Relaxed structures: FrAgCu2Se2

Superlattices of FrAgCu2Se2 and FrAgCu2Te2 were built with (001) interfaces. Each has n planes of Se and then n of Te, and n was varied. Indices refer to the conventional cell of the ordered crystal (C2/m). Each stands free: its atoms and lattice relaxed, so the two kinds of layer share one in-plane lattice. The two pure crystals are given unstrained, in the same structure.

FrAgCu2Se2 (C2/m), relaxed in r2SCAN+D3(BJ)-ATM:
{"group": "C2/m", "cell": {"a": 9.872, "b": 5.294, "c": 7.177, "beta": 91.3}, "sites": [["Ag", "2d", 0, 0.5, 0.5], ["Cu", "4f", 0.25, 0.25, 0.5], ["Fr", "2a", 0, 0, 0], ["Se", "4i", 0.1825, 0.5, 0.2574]]}

FrAgCu2TeSe (Cm), 1 + 1 superlattice, relaxed in PBEsol:
{"group": "Cm", "cell": {"a": 9.852, "b": 5.276, "c": 7.609, "beta": 90.83}, "sites": [["Ag", "2a", 0.0021, 0.5, 0.4943], ["Cu", "4b", 0.2507, 0.2499, 0.4863], ["Fr", "2a", 0.4993, 0.5, 0.0304], ["Se", "2a", 0.1804, 0.5, 0.2587], ["Te", "2a", 0.3168, 0, 0.744]]}

FrAgCu2TeSe (Cm), 1 + 1 superlattice, relaxed in r2SCAN+D3(BJ)-ATM:
{"group": "Cm", "cell": {"a": 9.891, "b": 5.264, "c": 7.745, "beta": 90.97}, "sites": [["Ag", "2a", 0.002, 0.5, 0.4947], ["Cu", "4b", 0.2509, 0.249, 0.4861], ["Fr", "2a", 0.4991, 0.5, 0.03], ["Se", "2a", 0.1818, 0.5, 0.2611], ["Te", "2a", 0.3152, 0, 0.742]]}

FrAgCu2TeSe (C2/m), 2 + 2 superlattice, relaxed in PBEsol:
{"group": "C2/m", "cell": {"a": 9.862, "b": 5.28, "c": 15.211, "beta": 90.77}, "sites": [["Ag", "2b", 0, 0.5, 0], ["Ag", "2d", 0, 0.5, 0.5], ["Cu", "4e", 0.25, 0.25, 0], ["Cu", "4f", 0.25, 0.25, 0.5], ["Fr", "4i", 0.0002, 0, 0.767], ["Se", "4i", 0.1815, 0.5, 0.8864], ["Te", "4i", 0.1818, 0.5, 0.3712]]}

FrAgCu2Te2 (C2/m), relaxed in PBEsol:
{"group": "C2/m", "cell": {"a": 9.929, "b": 5.274, "c": 8.084, "beta": 90.39}, "sites": [["Ag", "2d", 0, 0.5, 0.5], ["Cu", "4f", 0.25, 0.25, 0.5], ["Fr", "2a", 0, 0, 0], ["Te", "4i", 0.182, 0.5, 0.2581]]}

FrAgCu2Te2 (C2/m), relaxed in r2SCAN+D3(BJ)-ATM:
{"group": "C2/m", "cell": {"a": 9.929, "b": 5.258, "c": 8.285, "beta": 90.66}, "sites": [["Ag", "2d", 0, 0.5, 0.5], ["Cu", "4f", 0.25, 0.25, 0.5], ["Fr", "2a", 0, 0, 0], ["Te", "4i", 0.1835, 0.5, 0.2615]]}
